Relaxed structures: La2HfN2S2

In La2HfN2S2, every S atom was replaced by O, Se or Te. Each began in the structure of La2HfN2S2, and the atoms and the lattice relaxed within its symmetry.

La2HfN2O2 (P-6m2), unstable to distortion according to a learned potential, relaxed in PBE (VASP):
{"group": "P-6m2", "cell": {"a": 3.612, "c": 10.09}, "sites": [["Hf", "1b", 0, 0, 0.5], ["La", "2h", "1/3", "2/3", 0.1634], ["N", "1a", 0, 0, 0], ["N", "1f", "2/3", "1/3", 0.5], ["O", "2g", 0, 0, 0.2864]]}

La2HfN2Se2 (P-6m2), unstable to distortion according to a learned potential, relaxed in PBE (VASP):
{"group": "P-6m2", "cell": {"a": 3.727, "c": 12.541}, "sites": [["Hf", "1b", 0, 0, 0.5], ["La", "2h", "1/3", "2/3", 0.1251], ["N", "1a", 0, 0, 0], ["N", "1f", "2/3", "1/3", 0.5], ["Se", "2g", 0, 0, 0.2829]]}

La2HfN2Te2 (P-6m2), unstable to distortion according to a learned potential, relaxed in PBE (VASP):
{"group": "P-6m2", "cell": {"a": 3.718, "c": 13.63}, "sites": [["Hf", "1b", 0, 0, 0.5], ["La", "2h", "1/3", "2/3", 0.1139], ["N", "1a", 0, 0, 0], ["N", "1f", "2/3", "1/3", 0.5], ["Te", "2g", 0, 0, 0.2854]]}

La2HfN2Se2 (P-6m2), held on the lattice of La2HfN2S2, relaxed in r2SCAN (VASP):
{"group": "P-6m2", "cell": {"a": 3.688, "c": 12.015}, "sites": [["Hf", "1b", 0, 0, 0.5], ["La", "2h", "1/3", "2/3", 0.125], ["N", "1a", 0, 0, 0], ["N", "1f", "2/3", "1/3", 0.5], ["Se", "2g", 0, 0, 0.2834]]}

La2HfN2Se2 (P-6m2), held on the lattice of La2HfN2S2, relaxed in PBE (VASP):
{"group": "P-6m2", "cell": {"a": 3.701, "c": 12.043}, "sites": [["Hf", "1b", 0, 0, 0.5], ["La", "2h", "1/3", "2/3", 0.1245], ["N", "1a", 0, 0, 0], ["N", "1f", "2/3", "1/3", 0.5], ["Se", "2g", 0, 0, 0.2831]]}
